Relaxed surfaces of PtAl3 (Cmcm)

Miller indices refer to the conventional cell with roughly a = 4.1 Å, b = 15.9 Å, c = 4.1 Å. A slab's termination, or an adsorbate's site, needn't be the most stable one. Unless it was free, the lattice is the bulk crystal's, which may come from another functional.

A (010) slab with CO added as an adsorbate (Al12COPt4), relaxed in r2SCAN with the first 10 atoms held:
18
Lattice="5.9675 0 0 0.141 5.9658 0 0 0 19.94" pbc="T T F"
Al 5.69 0.258 6.071
Al 2.753 1.267 6.067
Al 4.748 3.217 6.067
Al 1.811 4.227 6.071
Pt 0.767 2.242 7.177
Pt 3.821 5.225 7.177
Al 5.168 0.75 8.743
Al 2.333 3.735 8.743
Al 2.184 0.75 8.759
Al 5.317 3.735 8.759
Pt 3.755 2.244 10.2
Pt 0.83 5.232 10.354
Al 2.279 0.74 11.553
Al 2.317 3.719 11.576
Al 5.089 0.694 11.711
Al 5.14 3.821 11.669
O 1.479 2.234 12.45
C 0.088 2.252 12.477

A (010) slab with CO added as an adsorbate (Al12COPt4), relaxed in r2SCAN with the first 10 atoms held:
18
Lattice="5.9675 0 0 0.141 5.9658 0 0 0 19.94" pbc="T T F"
Al 5.69 0.258 6.071
Al 2.753 1.267 6.067
Al 4.748 3.217 6.067
Al 1.811 4.227 6.071
Pt 0.767 2.242 7.177
Pt 3.821 5.225 7.177
Al 5.168 0.75 8.743
Al 2.333 3.735 8.743
Al 2.184 0.75 8.759
Al 5.317 3.735 8.759
Pt 3.758 2.248 10.317
Pt 0.845 5.23 10.318
Al 2.679 0.309 11.426
Al 5.785 1.313 11.416
Al 4.848 4.195 11.427
Al 1.851 3.299 11.57
C 2.397 3.824 13.433
O 2.548 3.972 14.559
